Relaxed structures: Fm-3m ScSe(100) on Fm-3m Pt(100)

1 cell of ScSe(100) on 2 of Pt(100), with [01-1] along [001]; the film is strained by +2.1% and +2.1% in the plane and −0.4% along its normal. The learned potential PET-MAD placed the film on the substrate, for up to three pairs of terminations. DFT then relaxed up to 6 Å on each side of the interface, with the rest of the substrate held and the rest of the film rigid, and the same atoms of each slab alone.

The interface (12 Pt, 5 Sc and 5 Se atoms), relaxed in r2SCAN+rVV10:
22
Lattice="2.7828 2.7828 0 -2.7828 2.7828 0 0 0 38.4" pbc="T T F"
Pt -1.391 1.393 7.364
Pt 1.392 1.393 7.364
Pt 0 2.783 9.276
Pt 2.782 2.782 9.276
Pt 1.39 1.391 11.237
Pt 1.39 4.174 11.237
Pt 0.001 2.781 13.168
Pt 0.001 5.564 13.168
Pt -1.388 4.17 15.126
Pt 1.395 4.17 15.106
Pt -2.777 2.777 17.106
Pt 0.006 2.776 17.108
Sc 1.398 4.166 19.049
Se -1.373 4.155 20.173
Sc -1.362 4.146 22.748
Se -1.363 1.364 22.831
Sc -1.363 1.363 25.524
Se -1.362 4.146 25.524
Se 1.419 4.139 28.161
Sc -1.362 4.139 28.278
Sc 1.418 4.143 30.72
Se -1.365 4.142 31.046

The strained slab of Fm-3m ScSe(100) alone (5 Sc and 5 Se atoms), relaxed in r2SCAN+rVV10:
10
Lattice="2.7828 2.7828 0 -2.7828 2.7828 0 0 0 25.6" pbc="T T F"
Se -1.349 4.128 7.229
Sc 1.434 4.128 7.612
Sc -1.348 4.126 10.011
Se 1.435 4.127 10.163
Sc -1.347 1.348 12.806
Se -1.347 4.131 12.806
Se 1.434 4.124 15.443
Sc -1.347 4.125 15.56
Sc 1.434 4.128 18.002
Se -1.349 4.127 18.329
